Relaxed structures: Sb3Ta on amorphous HfSiO4

The learned potential PET-MAD made the oxide and the electrode by melting and quenching. DFT then relaxed the atoms toward forces of 0.1 eV/Å.

A periodic stack of oxide and electrode (Hf19O76Sb35Si19Ta11), relaxed in r2SCAN:
160
Lattice="10.5 0 0 0 10.5 0 0 0 27.8308" pbc="T T T"
O 6.56 2.435 0.382
O 0.649 1.086 0.482
Si 9.679 1.857 0.569
O 5.4 9.156 0.607
O 1.691 9.063 0.664
O 0.057 6.408 1.034
Si 6.735 8.228 1.006
O 8.186 8.947 1.012
Hf 5.488 0.885 1.147
Hf 10.049 8.312 1.122
O 3.762 6.579 1.199
O 3.455 0.953 1.71
O 5.722 4.861 1.66
O 9.016 1.975 2.032
O 8.64 4.735 1.974
Hf 7.063 3.574 2.244
Si 4.288 5.404 2.169
O 3.236 4.165 2.347
Si 9.824 5.736 2.314
Hf 1.771 10.387 2.258
O 6.821 0.262 2.359
O 6.535 7.646 2.511
O 10.324 9.82 2.528
O 5.388 2.291 2.68
O 9.126 7.179 2.845
Hf 3.538 2.441 3.194
Hf 8.576 0.194 3.257
O 2.688 9.032 3.323
O 0.371 5.319 3.442
O 4.418 6.052 3.63
Si 7.718 7.622 3.629
O 1.751 1.232 3.797
O 6.866 4 4.189
O 8.041 9.053 4.226
O 7.445 6.51 4.734
O 8.905 1.193 4.898
Si 2.622 8.603 4.903
O 1.272 7.725 5.101
O 3.609 2.057 5.169
Si 4.072 6.114 5.191
Si 6.807 5.14 5.319
Hf 0.865 5.811 5.273
Si 2.35 1.07 5.376
O 3.856 7.706 5.476
O 10.048 3.829 5.581
O 2.722 5.292 5.557
O 2.662 10.019 5.7
O 5.343 5.465 5.945
O 1.214 1.522 6.412
Hf 9.839 1.923 6.41
O 7.714 4.764 6.609
Si 9.3 4.637 6.819
O 10.162 5.976 6.898
O 9.491 3.398 7.87
Sb 8.557 0.053 8.604
Sb 6.391 1.823 9.133
Sb 6.447 7.455 9.273
Sb 5.052 4.966 9.495
Ta 9.087 2.707 9.748
Sb 8.421 5.447 10.159
Sb 0.692 7.64 10.335
Sb 0.992 4.483 10.509
Sb 0.28 0.726 10.758
Sb 3.353 6.479 11.186
Ta 7.981 0.622 11.409
Sb 3.826 2.529 11.384
Ta 6.722 3.468 11.469
Sb 5.736 9.105 11.567
Ta 6.592 6.28 12.167
Ta 9.72 3.275 12.389
Ta 9.815 6.142 12.474
Sb 8.517 8.632 12.643
Ta 2.025 4.701 13.127
Sb 1.626 1.878 13.255
Sb 1.528 7.683 13.263
Sb 5.949 1.519 13.354
Sb 4.784 4.601 13.596
Ta 4.394 7.43 13.674
Sb 8.817 1.279 14.121
Ta 7.548 3.946 14.088
Sb 3.953 10.063 14.551
Ta 8.09 6.748 14.681
Sb 10.143 4.746 14.906
Sb 6.297 8.821 15.736
Sb 0.491 0.338 15.835
Ta 5.873 5.916 15.809
Sb 10.413 7.997 16.006
Sb 3.039 7.008 16.131
Sb 2.44 4.081 16.203
Sb 7.319 3.364 16.846
Sb 3.334 0.789 17.47
Sb 7.735 6.945 17.725
Sb 4.721 4.501 18.196
Sb 9.837 0.52 18.496
Sb 3.233 8.552 18.592
Sb 5.782 1.768 18.677
Sb 1.072 4.523 18.763
Sb 0.36 8.22 18.859
Sb 8.675 4.502 19.044
Sb 1.579 1.775 19.604
O 7.04 9.287 20.408
O 6.015 6.548 20.45
Si 6.821 7.792 21.026
O 4.526 0.44 21.703
O 8.247 7.27 21.656
O 2.901 6.128 21.77
O 5.477 4.183 21.909
O 10.146 9.203 21.873
Hf 6.325 10.277 21.96
Hf 4.837 6.071 22.079
O 0.254 6.627 22.09
Si 9.635 7.74 22.27
O 5.78 8.197 22.282
O 6.968 1.736 22.414
Si 1.567 5.85 22.634
O 2.209 10.188 22.638
O 1.179 4.309 22.775
Si 3.459 0.672 22.873
Si 6.347 3.259 22.872
O 10.485 1.561 23.069
O 2.945 2.17 23.075
O 7.854 3.856 23.204
O 7.706 9.819 23.418
Hf 0.465 10.114 23.413
Hf 8.695 2.169 23.721
O 9.475 8.024 23.996
Hf 1.466 2.927 24.132
O 4.762 5.934 24.051
O 1.819 6.439 24.16
O 4.25 0.225 24.283
O 5.632 2.978 24.295
Si 7.932 8.62 24.482
O 7.14 7.264 24.654
O 9.889 3.278 24.991
O 1.255 9.076 24.969
O 9.961 0.382 25.343
O 7.648 1.561 25.411
O 2.38 4.032 25.432
O 2.127 1.221 25.549
Hf 3.401 5.692 25.481
Hf 0.524 7.22 25.634
Si 3.66 0.603 25.741
O 7.851 9.404 25.912
Si 8.518 0.36 26.107
O 9.924 5.64 26.108
Hf 6.373 6.194 26.121
Hf 6.04 2.943 26.241
O 7.658 4.364 26.202
Si 9.307 4.169 26.257
O 5.012 4.639 26.444
O 4.653 7.238 26.354
O 4.735 1.386 26.676
O 2.169 6.926 26.686
O 3.211 9.84 26.676
Hf 1.128 10.204 26.7
O 10.264 8.601 26.955
O 8.741 0.742 27.63
O 9.682 3.26 27.565
O 6.922 7.022 27.765
Hf 3.575 8.048 27.8

A periodic stack of oxide and electrode (Hf19O76Sb35Si19Ta11), relaxed in r2SCAN:
160
Lattice="10.5 0 0 0 10.5 0 0 0 27.4433" pbc="T T T"
Hf 10.143 3.939 0.003
O 5.363 0.099 0.327
O 1.634 3.74 0.277
O 9.099 0.266 0.368
O 2.772 9.69 0.352
O 4.122 4.547 0.452
O 1.986 6.77 0.455
O 3.573 1.907 0.832
O 7.779 8.053 0.892
Hf 5.991 8.738 0.933
Si 3.036 3.475 0.977
Hf 1.43 8.599 1.191
O 10.157 2.36 1.542
Hf 8.835 6.543 1.519
Si 9.877 0.79 1.678
O 6.11 3.078 1.802
Hf 5.244 1.38 1.966
O 9.815 4.736 1.993
O 7.182 5.561 2.088
O 0.696 10.435 2.071
O 10.267 7.725 2.54
O 5.052 8.058 2.545
O 6.63 10.38 2.465
O 3.009 3.604 2.586
Si 6.675 4.229 2.832
O 9.004 0.764 3.074
O 2.686 9.104 3.133
Hf 9.816 3.371 3.469
O 7.884 3.459 3.57
Si 7.764 10.324 3.62
Si 4.027 8.315 3.709
O 4.534 1.28 3.812
O 8.245 8.786 3.833
O 5.516 4.587 3.929
O 1.309 2.095 4.007
Si 2.236 3.478 3.968
Si 9.749 8.185 4.039
Hf 1.585 0.026 4.103
O 1.108 4.643 4.061
O 3.465 7.003 4.477
O 0.134 9.382 4.643
O 9.707 6.853 4.938
O 4.705 9.241 4.893
O 7.265 0.483 4.994
O 3.315 3.581 5.148
Si 4.832 4.188 5.335
Hf 5.513 1.123 5.526
O 9.742 3.785 5.462
Hf 0.215 5.408 5.816
O 2.48 10.159 5.811
O 5.647 3.001 6.058
Si 3.44 6.586 6.064
O 4.656 5.516 6.266
Si 3.845 9.445 6.312
O 2.034 5.938 6.424
O 3.698 7.957 6.936
O 4.742 0.059 7.039
Sb 7.604 8.072 7.456
Sb 7.454 5.214 7.971
Sb 10.257 1.595 8.153
Sb 10.315 8.527 8.158
Sb 10.3 5.132 8.811
Sb 7.54 1.907 8.976
Sb 6.566 9.386 9.791
Ta 8.714 7.207 10.227
Sb 6.104 6.098 10.315
Sb 3.09 8.145 10.319
Ta 9.31 10.198 10.326
Sb 1.629 0.688 10.387
Sb 2.894 5.249 10.565
Ta 9.662 2.673 10.765
Ta 0.308 5.233 11.509
Sb 4.845 0.58 11.924
Sb 0.281 8.074 11.895
Sb 8.215 5.022 12.225
Ta 7.922 9.002 12.299
Sb 7.993 1.281 12.413
Sb 1.371 2.813 12.464
Sb 4.877 4.663 12.718
Ta 0.137 0.251 12.822
Ta 2.693 9.443 12.785
Ta 2.582 6.644 13.127
Sb 5.256 7.939 13.267
Sb 0.095 5.244 14.389
Sb 3.78 0.902 14.639
Sb 9.455 8.683 14.642
Sb 9.906 1.607 15.25
Sb 2.611 3.719 15.166
Ta 4.327 5.901 15.315
Ta 1.46 9.854 15.43
Sb 6.439 10.296 15.408
Sb 6.431 3.233 15.525
Ta 4.062 8.718 15.673
Sb 1.752 7.089 15.99
Sb 7.193 6.077 16.243
Sb 1.226 1.761 17.42
Sb 9.528 10.188 17.378
Sb 8.044 3.785 17.837
Sb 3.182 4.871 17.902
Sb 5.138 7.033 17.975
Sb 2.679 9.829 18.076
Sb 5.543 10.24 18.13
Sb 5.374 2.837 18.167
O 0.452 0.622 20.578
O 1.201 8.471 20.753
O 10.402 3.296 20.942
O 5.021 2.507 21.222
O 10.057 5.924 21.237
O 7.893 4.262 21.333
Si 0.638 1.974 21.522
Si 0.623 9.787 21.469
O 2.285 2.177 21.55
Si 9.467 4.464 21.646
O 9.724 9.032 22.03
Si 3.802 1.877 22.086
Hf 6.158 3.857 22.222
Hf 0.698 7.183 22.231
O 4.003 0.298 22.37
O 4.958 5.359 22.439
O 2.739 7.701 22.698
O 10.361 1.477 22.863
O 1.477 10.053 22.872
O 1.609 5.457 23.141
O 9.717 4.371 23.263
O 4.082 2.722 23.487
Hf 3.572 6.126 23.602
Hf 3.405 9.418 23.625
O 7.213 10.109 23.657
Hf 8.81 8.9 23.758
O 7.588 7.336 23.932
O 1.421 3.013 23.977
O 6.874 3.593 24.006
Si 0.656 4.394 24.006
O 10.421 7.547 24.155
O 4.88 7.72 24.197
Hf 0.927 1.127 24.532
Si 6.326 7.4 24.941
O 4.912 10.464 25.028
Si 3.779 3.046 25.057
O 3.637 4.678 25.143
O 2.362 10.153 25.149
O 9.679 10.226 25.104
Si 6.522 10.278 25.095
O 2.522 6.956 25.342
O 0.434 4.886 25.533
O 2.683 2.027 25.701
O 6.165 5.972 25.721
O 6.712 8.781 25.844
O 7.447 0.867 25.919
Hf 6.622 3.987 25.866
O 5.089 2.684 25.968
Hf 0.597 6.976 26.027
O 10.164 1.929 26.062
Si 9.047 0.736 26.254
Hf 3.656 0.471 26.661
O 8.222 3.629 26.867
Hf 3.611 6.19 26.912
O 0.225 8.563 27.124
O 9.671 6.016 27.256
O 4.794 7.626 27.3

A periodic stack of oxide and electrode (Hf19O76Sb35Si19Ta11), relaxed in r2SCAN:
160
Lattice="10.5 0 0 0 10.5 0 0 0 27.1267" pbc="T T T"
O 5.433 9.877 0.052
Hf 1.009 2.652 0.213
O 3.124 5.769 0.435
O 9.643 2.228 0.511
Hf 10.06 6.514 0.62
O 1.006 7.921 0.775
Si 1.918 9.251 0.797
O 7.925 10.022 0.973
O 5.335 7.396 1.137
Si 4.945 8.962 1.311
O 8.65 7.387 1.524
O 3.348 9.013 1.572
O 1.127 10.467 1.597
O 1.997 2.795 1.937
O 7.475 3.06 1.932
O 4.61 3.836 2.006
O 0.053 5.132 2.011
Hf 4.224 6.035 1.956
Si 6.159 3.724 2.601
O 5.818 9.419 2.599
O 4.165 1.399 2.732
Si 3.39 2.793 2.667
Hf 8.013 8.886 2.668
O 6.322 5.331 2.899
Si 0.431 0.01 3.107
O 9.826 9.352 3.251
O 10.154 1.416 3.368
O 3.118 6.653 3.428
Si 10.366 5.207 3.602
O 7.451 0.372 3.839
Hf 8.383 2.07 3.818
O 8.76 5.04 3.947
Hf 5.353 0.439 3.97
O 6.17 2.851 3.957
O 3.228 3.558 4.089
O 7.452 7.437 4.08
Si 7.337 5.862 4.187
O 0.532 6.587 4.15
O 1.609 10.362 4.208
O 0.601 3.995 4.433
Si 2.073 6.772 4.672
O 4.132 9.61 4.664
Si 2.064 3.961 5.169
Si 2.642 9.689 5.269
O 6.646 5.157 5.477
O 2.16 8.141 5.509
O 2.376 5.492 5.644
O 5.061 1.481 5.735
O 8.092 2.467 5.723
Hf 6.309 3.233 6.045
O 2.243 2.924 6.367
O 2.707 0.076 6.616
Sb 9.441 7.81 7.145
Hf 3.655 1.796 7.167
O 5.131 3.125 7.612
Sb 6.617 7.646 7.753
Sb 9.958 10.45 8.194
Sb 0.033 5.449 8.501
Sb 2.738 7.761 8.917
Sb 7.123 10.149 9.135
Sb 8.875 3.314 9.549
Sb 4.125 10.287 9.562
Sb 2.278 3.349 9.652
Sb 6.82 5.477 9.735
Ta 10.498 7.909 10.051
Sb 0.547 0.075 10.866
Ta 1.549 5.86 10.964
Sb 4.3 6.373 11.082
Ta 9.27 5.745 11.331
Sb 7.702 8.116 11.44
Sb 5.527 2.736 11.625
Ta 0.306 2.933 11.556
Ta 2.997 1.37 11.663
Ta 6.056 0.056 11.8
Sb 8.711 0.936 12.405
Ta 3.111 3.969 12.397
Sb 3.646 9.369 12.746
Sb 0.645 7.688 12.889
Sb 8.495 3.829 13.438
Ta 0.636 4.827 13.678
Ta 3.083 6.507 13.699
Sb 1.41 1.993 14.036
Ta 4.181 1.728 14.174
Sb 8.744 6.641 14.239
Sb 5.046 4.509 14.475
Sb 6.461 10.264 14.603
Sb 5.567 7.439 14.726
Sb 9.973 10.342 14.864
Ta 2.585 4.022 15.6
Sb 3.515 9.904 15.705
Sb 7.102 2.623 16.088
Sb 2.166 6.866 16.329
Sb 10.489 5.044 16.562
Sb 3.969 1.843 17.145
Sb 9.214 1.08 17.318
Sb 6.556 7.375 17.431
Sb 1.127 2.682 17.893
Sb 6.684 4.612 18.164
Sb 3.834 4.702 18.291
Sb 3.929 7.626 18.508
O 1.194 5.518 20.287
O 0.44 8.462 20.282
Si 0.524 6.908 20.779
O 3.312 0.542 20.893
O 9.466 6.493 20.93
O 8.679 9.824 20.911
O 6.016 10.171 20.852
O 0.649 0.362 21.269
O 1.893 2.789 21.342
Si 10.234 9.516 21.349
O 6.26 5.014 21.464
Si 1.998 1.202 21.602
Si 7.274 9.427 21.6
Si 4.519 10.157 21.551
O 4.094 8.611 21.658
O 7.062 7.824 21.832
Hf 7.893 5.934 21.924
Hf 1.533 4.621 22.116
O 1.496 7.045 22.154
O 3.374 5.321 22.269
O 8.669 4.217 22.737
O 10.099 8.83 22.823
O 4.699 0.312 23.031
O 8.096 1.495 22.971
Hf 5.085 4.58 22.985
Hf 3.509 7.403 23.101
O 7.09 9.764 23.214
O 2.185 1.103 23.288
O 0.014 2.538 23.265
Si 8.909 2.761 23.39
O 5.939 2.886 23.392
O 0.225 5.547 23.561
O 5.281 6.47 23.648
O 2.182 8.953 23.769
Hf 6.365 1.113 23.988
O 2.127 3.673 24.038
O 7.902 6.412 23.956
Hf 0.644 7.605 24.026
Si 1.355 2.258 24.14
Hf 6.564 8.022 24.149
O 4.65 8.704 24.53
O 2.413 6.617 24.698
Hf 3.336 10.223 24.796
Hf 9.233 5.23 24.895
O 8.663 3.175 24.98
O 4.481 4.295 25.067
O 4.553 1.446 25.274
O 1.164 1.631 25.584
O 10.069 6.96 25.658
Hf 2.627 4.988 25.822
O 7.302 8.732 25.797
O 7.256 0.893 25.887
Si 4.588 2.915 26.008
O 0.756 4.441 26.419
O 2.376 9.773 26.454
O 3.144 3.083 26.733
O 5.955 3.097 26.829
O 8.599 4.958 26.836
Si 7.048 10.014 26.773
Hf 7.994 3.006 26.958

A periodic stack of oxide and electrode (Hf19O76Sb35Si19Ta11), relaxed in r2SCAN:
160
Lattice="10.5 0 0 0 10.5 0 0 0 26.917" pbc="T T T"
O 8.548 2.357 0.106
O 3.092 3.597 0.162
Si 10.077 2.014 0.448
O 8.958 6.904 0.501
O 2.734 10.43 0.549
O 10.225 0.398 0.607
O 5.87 2.745 0.64
Hf 4.125 1.82 0.677
O 0.948 5.057 0.873
Si 7.392 2.989 1.045
O 7.697 4.539 1.226
Hf 0.183 6.809 1.293
O 6.227 7.665 1.31
O 8.715 9.163 1.689
O 0.875 8.911 1.838
O 0.015 2.615 1.912
Si 2.456 9.593 1.924
Si 10.049 9.975 1.923
O 5.278 0.537 1.964
O 3.092 5.668 1.987
Hf 7.69 6.268 2.138
O 3.583 8.486 2.101
O 2.981 2.197 2.249
Hf 1.921 3.762 2.2
O 7.63 2.062 2.48
O 9.568 6.235 2.934
Si 6.238 1.268 3.038
O 2.329 10.484 3.249
O 10.073 0.275 3.316
Hf 5.213 8.521 3.277
O 6.861 5.213 3.634
Si 3.134 5.981 3.61
O 7.213 7.798 3.72
O 0.639 3.934 3.844
Hf 9.706 2.379 3.884
O 6.746 10.458 3.909
O 5.589 2.363 3.999
O 1.632 6.563 3.954
O 4.421 6.85 4.013
O 3.072 4.394 4.089
Si 3.024 0.022 4.738
O 4.345 9.606 4.653
O 8.868 4.014 4.814
Hf 10.482 5.697 4.795
O 9.718 8.29 4.941
Si 7.472 4.859 5.052
Si 8.137 7.882 5.051
O 0.556 1.784 5.237
O 8.661 0.903 5.345
O 3.326 1.523 5.262
Hf 10.479 10.209 5.365
Si 7.238 0.117 5.489
Hf 2.058 3.331 5.616
O 8.271 6.305 5.607
O 1.859 9.835 5.65
Hf 5.179 2.603 5.92
O 7.455 9.052 5.977
O 6.498 4.131 6.075
O 0.906 4.835 6.26
O 6.197 0.917 6.385
O 3.644 3.58 6.699
Sb 10.345 10.113 8.31
Sb 1.569 7.882 8.435
Sb 3.73 9.899 8.473
Sb 5.758 7.89 8.91
Sb 8.363 2.421 9.149
Sb 1.496 2.321 9.185
Sb 8.285 5.229 9.303
Sb 5.604 1.855 9.438
Sb 8.105 9.428 9.951
Sb 0.45 4.834 10.208
Sb 3.746 3.867 10.283
Sb 1.482 7.813 11.338
Sb 3.064 10.389 11.279
Sb 4.72 6.83 11.396
Ta 7.268 1.196 11.682
Ta 8.787 3.582 11.883
Ta 2.015 2.439 12.135
Sb 10.109 1.066 12.195
Sb 7.882 6.582 12.175
Ta 9.544 8.787 12.435
Sb 6.15 4.093 12.505
Ta 0.034 5.808 12.899
Sb 4.722 1.627 13.047
Sb 7.061 9.441 13.553
Sb 4.098 8.521 13.791
Sb 2.408 4.592 13.854
Ta 1.111 8.27 14.183
Sb 1.875 0.605 14.406
Sb 7.869 2.139 14.417
Ta 8.424 4.892 14.477
Ta 0.094 2.85 14.764
Ta 9.727 10.393 14.888
Ta 8.772 7.65 14.989
Sb 6.031 6.178 15.168
Ta 0.553 5.769 15.606
Sb 4.417 0.508 15.779
Sb 2.736 7.453 16.35
Sb 7.333 10.191 16.502
Sb 1.936 3.266 17.037
Sb 0.156 8.601 17.007
Sb 8.954 4.163 17.212
Sb 10.095 1.465 17.393
Sb 4.8 3.156 17.36
Sb 7.517 7.585 17.627
Sb 4.839 5.995 17.919
Sb 0.8 5.37 18.47
O 9.865 8.245 20.065
O 7.65 9.738 20.472
O 5.999 1.265 20.554
O 4.101 3.129 20.697
Si 9.085 9.34 21.021
Si 6.439 10.424 21.331
Si 5.462 2.579 21.357
O 10.248 5.857 21.424
Si 10.436 7.42 21.394
O 5.217 9.344 21.404
O 1.036 3.251 21.47
O 10.03 0.004 21.553
O 6.652 3.643 21.625
O 1.23 8.175 21.933
O 2.466 0.687 22.097
Hf 2.764 2.651 22.138
O 9.118 8.16 22.284
O 2.581 5.062 22.508
O 3.986 7.342 22.691
Hf 1.073 10.074 22.742
O 6.959 0.242 22.824
Hf 0.526 4.596 22.793
Si 5.09 8.522 22.802
O 4.912 2.178 22.888
O 6.516 7.878 23.142
Si 3.639 5.909 23.353
Hf 6.648 4.137 23.539
O 4.945 5.11 23.799
O 8.08 5.434 23.798
O 9.985 3.29 23.914
O 4.614 9.611 23.948
O 1.98 3.076 24.043
Hf 8.191 7.35 23.988
O 0.275 6.467 24.119
O 0.616 0.774 24.285
Hf 6.029 0.928 24.469
O 1.822 8.805 24.507
Si 0.616 2.356 24.603
O 6.856 2.655 24.754
O 2.808 6.279 24.788
Si 1.408 7.257 24.909
O 9.191 8.619 25.204
Hf 3.362 9.727 25.563
O 4.246 1.028 25.665
O 6.85 7.468 25.775
O 6.924 10.366 25.924
O 0.577 2.51 26.233
O 4.373 8.318 26.376
O 1.454 7.228 26.551
Si 5.556 7.284 26.748
Hf 8.018 8.943 26.671
Hf 2.974 5.499 26.848
O 4.918 5.826 26.777

A periodic stack of oxide and electrode (Hf19O76Sb35Si19Ta11), relaxed in r2SCAN:
160
Lattice="10.5 0 0 0 10.5 0 0 0 28.3571" pbc="T T T"
O 3.193 0.594 0.126
O 1.096 9.403 0.133
Hf 7.876 5.896 0.19
O 9.748 2.715 0.36
O 4.036 8.088 0.455
O 6.496 4.576 0.631
Si 5.268 3.635 1.052
O 3.797 4.436 1.127
O 8.97 10.213 1.189
Hf 0.426 6.483 1.516
O 2.516 6.401 1.74
O 7.136 7.179 1.722
Si 1.238 9.588 1.748
Hf 9.487 1.571 1.86
O 9.209 5.54 1.931
Hf 7.306 9.15 2.005
Si 4.158 8.591 2.085
O 1.153 4.362 2.216
O 5.433 9.616 2.156
O 0.757 0.556 2.32
Si 2.697 4.873 2.318
O 0.226 8.407 2.31
O 2.732 9.332 2.267
O 5.543 3.123 2.542
O 7.655 1.556 2.676
O 4.498 7.367 3.054
Si 6.845 2.743 3.457
O 10.108 2.472 3.576
O 7.783 4.095 3.607
Hf 7.442 6.202 3.627
O 0.673 6.376 3.613
O 8.235 8.365 3.68
O 3.332 4.584 3.752
Hf 10.168 4.562 3.82
O 2.964 1.62 4.287
Hf 1.074 1.267 4.356
Hf 10.097 7.927 4.387
O 0.912 9.671 4.523
O 6.213 2.229 4.84
O 9.065 6.081 4.766
O 3.747 9.18 4.839
O 6.109 6.3 4.949
O 1.119 4.013 5.118
Hf 4.357 7.232 5.106
Si 2.64 4.598 5.282
Hf 4.39 1.971 5.549
O 2.806 6.131 5.709
O 0.536 0.841 6.239
O 3.553 3.618 6.191
Si 0.806 9.728 6.216
O 10.219 8.533 6.312
Si 3.753 9.483 6.434
O 4.329 0.461 6.772
O 4.63 8.196 6.876
O 2.191 9.405 6.981
Sb 7.066 8.483 9.23
Sb 3.719 5.297 9.303
Sb 9.439 10.386 9.444
Sb 2.4 1.624 9.489
Sb 5.3 1.907 9.822
Sb 4.069 8.579 9.784
Sb 1.158 6.859 9.867
Ta 1.482 9.622 10.541
Ta 7.157 0.169 11.194
Sb 9.06 7.961 11.364
Ta 3.428 3.569 11.484
Sb 5.723 5.373 11.531
Sb 8.585 2.647 11.61
Ta 3.909 0.135 11.715
Ta 5.94 8.238 11.918
Ta 3.293 7.055 12.083
Ta 9.828 0.137 12.32
Sb 1.536 1.754 12.304
Sb 1.159 5.212 12.303
Ta 5.866 2.636 12.563
Sb 1.89 9.296 13.251
Ta 7.964 8.895 13.718
Sb 5.739 0.094 13.813
Ta 8.047 1.494 14.142
Sb 3.749 3.799 14.3
Sb 6.38 6.619 14.322
Ta 4.227 8.342 14.459
Sb 9.811 3.761 14.894
Sb 9.566 6.87 15.125
Sb 6.554 3.667 15.209
Sb 2.265 6.405 15.163
Sb 10.047 10.25 15.163
Sb 1.89 2.042 15.71
Sb 3.448 10.269 16.402
Sb 7.893 0.737 17.137
Sb 5.363 7.494 17.375
Sb 9.301 3.232 17.733
Sb 8.428 7.507 17.796
Sb 5.17 4.564 17.988
Sb 1.252 6.757 18.178
Sb 5.189 1.093 18.3
Sb 1.528 2.411 18.584
Sb 2.023 9.451 18.822
Sb 7.826 5.094 19.241
Sb 2.709 4.826 19.543
Sb 4.743 9.044 19.732
O 9.7 9.451 21.233
O 4.989 5.813 21.483
O 7.716 7.454 21.538
O 1.648 1.102 21.911
Si 9.063 8.193 22.035
Hf 10.304 0.55 22.25
O 9.129 2.115 22.332
O 3.589 2.924 22.313
O 10.193 7.069 22.309
O 7.477 4.263 22.485
Hf 3.591 4.884 22.496
Hf 6.648 6.035 22.509
O 1.897 5.789 22.734
Si 2.851 1.603 22.878
O 10.098 4.463 22.934
Si 8.789 3.524 23.046
O 3.917 0.423 23.199
Si 0.357 5.884 23.172
O 8.695 8.932 23.473
O 6.08 8.908 23.849
O 5.011 5.579 23.971
O 0.102 0.104 24.087
O 2.182 1.969 24.33
O 7.48 6.725 24.257
Si 7.496 8.315 24.348
O 6.572 1.264 24.523
Hf 5.137 10.452 24.621
O 8.407 3.226 24.653
O 3.168 4.244 24.82
O 0.301 6.186 24.758
Si 7.024 2.569 25.347
Si 4.672 4.767 25.334
Si 2.178 3.084 25.473
O 5.771 3.591 25.463
Si 0.436 10.182 25.575
O 0.668 3.465 25.808
O 2.013 10.144 25.838
O 7.659 8.869 25.929
O 10.359 8.688 26.042
O 4.427 0.784 26.327
O 5.017 8.893 26.418
Hf 0.312 6.732 26.584
O 10.022 0.557 26.651
O 4.394 5.461 26.747
O 7.659 2.305 26.796
Hf 9.491 3.138 26.827
O 2.293 7.539 26.797
O 2.869 2.77 26.91
Si 6.445 8.423 27.01
O 9.157 5.097 27.139
O 6.672 6.883 27.327
Hf 3.1 9.473 27.321
Si 3.897 1.699 27.551
Hf 9.239 9.442 27.677
O 1.241 5.697 28.076
Hf 3.222 6.317 28.078
O 9.568 7.445 28.24
O 7.149 9.269 28.234
O 5.069 2.463 28.34
